Relaxed structures: P63/mmc Zr(10-11) on C2/m TiO(20-1)

4 cells of Zr(10-11) on 3 of TiO(20-1), with [1-210] along [1-12]; the film is strained by +3.8% and −1.3% in the plane and −1.2% along its normal. The learned potential PET-MAD placed the film on the substrate, for up to three pairs of terminations. DFT then relaxed up to 6 Å on each side of the interface, with the rest of the substrate held and the rest of the film rigid, and the same atoms of each slab alone.

The interface (O45Ti45Zr40), relaxed in r2SCAN+rVV10:
130
Lattice="-2.0641 6.2722 0 -10.3206 -6.2722 0 0 0 35.84" pbc="T T F"
O -10.327 -6.244 6.616
O -8.26 -4.412 6.627
O -10.329 -2.146 6.646
O -6.201 -2.146 6.646
O -8.263 0.028 6.616
O -4.134 0.028 6.616
O -6.196 1.86 6.627
O -2.068 1.86 6.627
O -4.137 4.126 6.646
Ti -10.325 -0.237 6.722
Ti -6.197 -0.237 6.722
Ti -2.069 -0.237 6.722
Ti -10.327 -4.108 6.758
Ti -8.263 2.164 6.758
Ti -4.135 2.164 6.758
Ti -8.261 -4.218 8.686
Ti -10.323 -2.222 8.689
Ti -6.195 -2.222 8.689
O -10.323 -0.079 8.691
O -6.195 -0.079 8.691
O -2.067 -0.079 8.691
Ti -8.26 -0.031 8.703
Ti -4.132 -0.031 8.703
Ti -6.197 2.054 8.686
Ti -2.068 2.054 8.686
Ti -4.131 4.051 8.689
Ti -2.068 6.241 8.703
O -8.26 -2.133 8.776
O -4.131 -2.133 8.776
O -2.067 4.139 8.776
Ti -10.323 -4.331 10.652
Ti -8.259 1.941 10.652
Ti -4.131 1.941 10.652
O -8.259 -4.203 10.767
O -10.321 -2.2 10.773
O -6.192 -2.2 10.773
O -8.263 -0.066 10.775
O -4.135 -0.066 10.775
O -6.195 2.069 10.767
O -2.067 2.069 10.767
O -4.128 4.072 10.773
O -2.071 6.206 10.775
Ti -8.257 -2.075 10.883
Ti -4.128 -2.075 10.883
Ti -2.064 4.197 10.883
O -10.32 -4.238 12.762
Ti -6.202 -2.152 12.833
Ti -10.321 -2.132 12.834
Ti -8.26 -0.115 12.81
Ti -4.139 -0.098 12.775
O -2.066 -0.029 12.817
O -8.262 2.01 12.764
O -4.131 2.02 12.753
Ti -6.201 2.09 12.829
Ti -2.063 2.09 12.799
Ti -4.128 4.133 12.786
Ti -2.061 6.194 12.787
Ti -8.254 -4.159 12.854
O -10.322 -0.02 12.912
O -6.201 -0.039 12.883
Ti -4.149 -2.255 14.717
Ti -8.257 -2.244 14.783
O -4.128 -0.143 14.833
O -2.081 2.097 14.813
Ti -2.058 4.093 14.78
O -4.138 4.251 14.786
O -8.25 -4.19 14.94
O -10.323 -1.981 14.919
O -6.196 -2.023 14.923
Ti -2.077 0.14 14.91
O -6.181 2.048 14.896
O -2.074 6.203 14.859
O -8.252 -0.13 14.957
Ti -10.297 0.15 15.033
Ti -6.211 0.095 14.995
O -4.083 -2.121 16.842
Ti -2.096 2.23 16.84
Ti -4.105 4.025 16.809
O -8.265 -2.147 16.92
Ti -4.079 -0.044 16.868
Ti -0.135 0.146 16.891
O -4.088 1.966 16.948
O -2.105 4.314 16.901
O -10.415 -4.132 16.996
Ti -6.133 2.076 17.007
Ti -8.253 -4.257 17.106
Ti -6.165 -2.132 17.122
Ti -10.368 -2.05 17.053
Ti -8.207 0.044 17.079
O -8.171 2.089 17.09
Zr -8.498 -2.189 19.221
Zr -3.478 -1.817 19.221
Zr -3.978 1.786 19.24
Zr -2.388 4.614 19.218
Zr -10.853 -4.242 19.369
Zr -10.356 0.204 19.368
Zr -7.849 2.173 19.43
Zr -6.115 -0.538 19.574
Zr -2.227 0.12 21.577
Zr -8.402 0.097 21.718
Zr -7.457 -3.025 21.801
Zr -3.232 3.232 21.75
Zr -10.544 -2.149 21.968
Zr -9.538 -5.361 22.116
Zr -4.375 -2.205 22.099
Zr -5.33 1.021 22.085
Zr -6.673 -1.071 24.078
Zr -7.705 2.065 24.078
Zr -1.513 2.065 24.078
Zr -2.545 5.201 24.078
Zr -8.751 -3.388 24.52
Zr -9.783 -0.252 24.52
Zr -3.591 -0.252 24.52
Zr -4.623 2.884 24.52
Zr -10.058 -5.401 26.479
Zr -11.09 -2.265 26.479
Zr -4.897 -2.265 26.479
Zr -5.929 0.871 26.479
Zr -7.916 -1.59 27.014
Zr -8.948 1.546 27.014
Zr -2.756 1.546 27.014
Zr -3.788 4.682 27.014
Zr -9.446 -3.553 28.813
Zr -10.478 -0.417 28.813
Zr -4.285 -0.417 28.813
Zr -5.318 2.719 28.813
Zr -6.212 -2.823 29.244
Zr -7.244 0.313 29.244
Zr -1.051 0.313 29.244
Zr -2.083 3.449 29.244

The strained slab of P63/mmc Zr(10-11) alone (Zr40), relaxed in r2SCAN+rVV10:
40
Lattice="-2.0641 6.2722 0 -10.3206 -6.2722 0 0 0 23.04" pbc="T T F"
Zr -9.27 -1.878 6.561
Zr -10.303 1.259 6.562
Zr -4.111 1.263 6.562
Zr -5.143 4.399 6.562
Zr -6.08 -1.162 6.989
Zr -7.114 1.975 6.988
Zr -0.921 1.974 6.988
Zr -1.951 5.108 6.987
Zr -7.56 -3.07 8.826
Zr -8.593 0.066 8.826
Zr -2.402 0.07 8.826
Zr -3.433 3.207 8.826
Zr -9.571 -5.515 9.325
Zr -10.602 -2.379 9.325
Zr -4.41 -2.378 9.325
Zr -5.443 0.758 9.325
Zr -6.696 -1.236 11.298
Zr -7.728 1.9 11.298
Zr -1.536 1.9 11.298
Zr -2.568 5.036 11.298
Zr -8.774 -3.553 11.74
Zr -9.806 -0.417 11.74
Zr -3.614 -0.417 11.74
Zr -4.646 2.719 11.74
Zr -10.081 -5.566 13.699
Zr -11.113 -2.43 13.699
Zr -4.92 -2.43 13.699
Zr -5.953 0.706 13.699
Zr -7.939 -1.755 14.234
Zr -8.972 1.381 14.234
Zr -2.779 1.381 14.234
Zr -3.811 4.517 14.234
Zr -9.469 -3.718 16.033
Zr -10.501 -0.582 16.033
Zr -4.309 -0.582 16.033
Zr -5.341 2.554 16.033
Zr -6.235 -2.988 16.464
Zr -7.267 0.148 16.464
Zr -1.074 0.148 16.464
Zr -2.107 3.284 16.464

The interface (O45Ti45Zr40), relaxed in r2SCAN+rVV10:
130
Lattice="-2.0641 6.2722 0 -10.3206 -6.2722 0 0 0 35.84" pbc="T T F"
O -10.329 -4.324 6.619
O -8.264 -2.161 6.601
O -4.135 -2.161 6.601
O -8.265 1.949 6.619
O -4.137 1.949 6.619
O -2.071 4.112 6.601
Ti -8.268 -4.246 6.947
Ti -8.269 -0.141 6.93
Ti -4.141 -0.141 6.93
Ti -6.204 2.026 6.947
Ti -2.076 2.026 6.947
Ti -2.076 6.131 6.93
Ti -10.328 -2.205 7.008
Ti -6.199 -2.205 7.008
Ti -4.135 4.067 7.008
Ti -10.325 -0.167 8.802
Ti -6.197 -0.167 8.802
Ti -2.069 -0.167 8.802
O -8.256 -4.298 8.945
Ti -10.321 -4.226 8.85
O -10.331 -2.19 8.94
O -6.203 -2.19 8.94
O -8.262 -0.076 8.94
O -4.133 -0.076 8.94
Ti -8.257 2.046 8.85
O -6.192 1.974 8.945
Ti -4.128 2.046 8.85
O -2.064 1.974 8.945
O -4.139 4.082 8.94
O -2.069 6.196 8.94
O -10.32 -0.119 10.934
O -6.192 -0.119 10.934
O -2.063 -0.119 10.934
Ti -8.263 -4.288 10.986
Ti -10.32 -2.236 10.966
Ti -6.192 -2.236 10.966
Ti -8.255 -0.063 11
Ti -4.127 -0.063 11
Ti -6.199 1.984 10.986
Ti -2.07 1.984 10.986
Ti -4.128 4.036 10.966
Ti -2.063 6.209 11
O -8.257 -2.181 11.055
O -4.129 -2.181 11.055
O -2.065 4.091 11.055
Ti -10.325 -4.378 12.866
Ti -8.25 1.911 12.877
Ti -4.135 1.89 12.902
O -8.253 -4.158 13.015
O -10.322 -2.245 12.994
O -6.188 -2.236 13.033
O -8.235 -0.065 13.019
O -4.123 -0.075 13.045
O -2.07 2.104 13.04
O -4.131 4.018 13.04
O -2.084 6.2 13.036
O -6.193 2.114 13.053
Ti -8.25 -2.044 13.173
Ti -4.128 -2.046 13.177
Ti -2.072 4.226 13.172
O -10.318 -4.233 14.975
Ti -10.319 -2.107 15.016
O -10.297 0.002 15.022
Ti -8.262 -0.05 15.047
O -4.13 2.029 15.037
O -8.258 2.07 15.005
Ti -8.263 -4.144 15.079
Ti -6.174 -2.081 15.093
Ti -4.116 -0.084 15.105
Ti -2.047 2.097 15.13
Ti -4.136 4.121 15.105
Ti -2.061 6.192 15.1
O -6.184 0.02 15.158
O -2.07 -0.038 15.158
Ti -6.208 2.15 15.169
Ti -8.226 -2.177 16.981
O -10.283 -1.938 17.012
O -8.343 -4.129 17.142
O -8.348 -0.115 17.086
O -4.097 -0.025 17.14
Ti -10.459 0.199 17.088
Ti -1.995 3.96 17.059
O -4.118 4.139 17.145
Ti -4.191 -2.193 17.168
O -6.209 -1.91 17.195
O -1.81 2.017 17.207
Ti -1.953 0.028 17.25
Ti -6.239 0.158 17.27
O -6.36 2.109 17.27
O -2.043 6.044 17.261
Zr -8.265 -3.943 19.324
Zr -8.919 -0.461 19.265
Zr -3.791 0.235 19.293
Zr -4.199 3.777 19.285
Zr -1.284 2.161 19.389
Zr -6.81 1.914 19.467
Zr -6.242 -1.531 19.623
Zr -1.807 5.405 19.576
Zr -10.011 -2.417 21.629
Zr -9.154 -5.473 21.723
Zr -3.971 -2.318 21.697
Zr -4.99 0.796 21.769
Zr -1.846 -0.061 21.946
Zr -2.8 3.135 21.995
Zr -6.941 -3.281 22.081
Zr -7.994 -0.036 22.123
Zr -10.861 -4.319 24.07
Zr -11.893 -1.183 24.07
Zr -5.701 -1.183 24.07
Zr -6.733 1.953 24.07
Zr -8.783 -2.002 24.512
Zr -9.815 1.134 24.512
Zr -3.623 1.134 24.512
Zr -4.655 4.27 24.512
Zr -6.444 -3.125 26.471
Zr -7.476 0.011 26.471
Zr -1.284 0.011 26.471
Zr -2.316 3.147 26.471
Zr -9.618 -3.8 27.006
Zr -10.65 -0.664 27.006
Zr -4.457 -0.664 27.006
Zr -5.489 2.472 27.006
Zr -8.088 -1.837 28.805
Zr -9.12 1.299 28.805
Zr -2.928 1.299 28.805
Zr -3.96 4.435 28.805
Zr -10.29 -5.703 29.236
Zr -11.322 -2.567 29.236
Zr -5.13 -2.567 29.236
Zr -6.162 0.569 29.236
